Relaxed crystal structures

Ti5AlSb2 (I4/mcm), relaxed in r2SCAN:
{"group": "I4/mcm", "cell": {"a": 10.457, "c": 5.208}, "sites": [["Ti", "4b", 0, 0.5, 0.25], ["Ti", "16k", 0.0758, 0.2182, 0], ["Al", "4a", 0, 0, 0.25], ["Sb", "8h", 0.1633, 0.6633, 0]]}

Ti2ZnGa3 (Cmmm), relaxed in r2SCAN:
{"group": "Cmmm", "cell": {"a": 3.792, "b": 12.101, "c": 3.967}, "sites": [["Ti", "4i", 0, 0.3421, 0], ["Zn", "2c", 0.5, 0, 0.5], ["Ga", "2a", 0, 0, 0], ["Ga", "4j", 0, 0.1731, 0.5]]}

Ti6PtAu (Pm-3), relaxed in r2SCAN:
{"group": "Pm-3", "cell": {"a": 5.059}, "sites": [["Ti", "6f", 0.2442, 0, 0.5], ["Pt", "1a", 0, 0, 0], ["Au", "1b", 0.5, 0.5, 0.5]]}

Ti5Pd4P4 (I4/m), relaxed in r2SCAN:
{"group": "I4/m", "cell": {"a": 10.224, "c": 3.6}, "sites": [["Ti", "2a", 0, 0, 0], ["Ti", "8h", 0.3054, 0.3822, 0], ["Pd", "8h", 0.1171, 0.5956, 0], ["P", "8h", 0.0632, 0.2342, 0]]}
